Relaxed crystal structures

Ru6Ga5Ge (Cmmm), relaxed in r2SCAN:
{"group": "Cmmm", "cell": {"a": 4.239, "b": 12.725, "c": 5.997}, "sites": [["Ru", "4k", 0, 0, 0.2571], ["Ru", "8n", 0, 0.336, 0.2503], ["Ga", "2b", 0.5, 0, 0], ["Ga", "4i", 0, 0.1665, 0], ["Ga", "4j", 0, 0.1707, 0.5], ["Ge", "2c", 0.5, 0, 0.5]]}

Ru6Ga5Ge (P-3m1), relaxed in r2SCAN:
{"group": "P-3m1", "cell": {"a": 4.241, "c": 10.394}, "sites": [["Ge", "1a", 0, 0, 0], ["Ru", "2d", "1/3", "2/3", 0.0783], ["Ga", "2d", "1/3", "2/3", 0.8282], ["Ru", "2c", 0, 0, 0.246], ["Ga", "2d", "1/3", "2/3", 0.3323], ["Ru", "2d", "1/3", "2/3", 0.5824], ["Ga", "1b", 0, 0, 0.5]]}

Ca2Ru5Ga9 (I4/mmm), relaxed in r2SCAN:
{"group": "I4/mmm", "cell": {"a": 6.164, "c": 13.273}, "sites": [["Ca", "4c", 0, 0.5, 0], ["Ru", "2a", 0, 0, 0], ["Ru", "4d", 0, 0.5, 0.25], ["Ru", "4e", 0, 0, 0.3185], ["Ga", "2b", 0, 0, 0.5], ["Ga", "16m", 0.2093, 0.2093, 0.1488]]}

Sm2Ru3Ga5 (Ibam), relaxed in r2SCAN:
{"group": "Ibam", "cell": {"a": 9.815, "b": 12.872, "c": 5.723}, "sites": [["Sm", "8j", 0.2283, 0.3586, 0], ["Ru", "4a", 0, 0, 0.25], ["Ru", "8j", 0.0786, 0.6505, 0], ["Ga", "4b", 0.5, 0, 0.25], ["Ga", "8g", 0, 0.202, 0.25], ["Ga", "8j", 0.1828, 0.0863, 0]]}
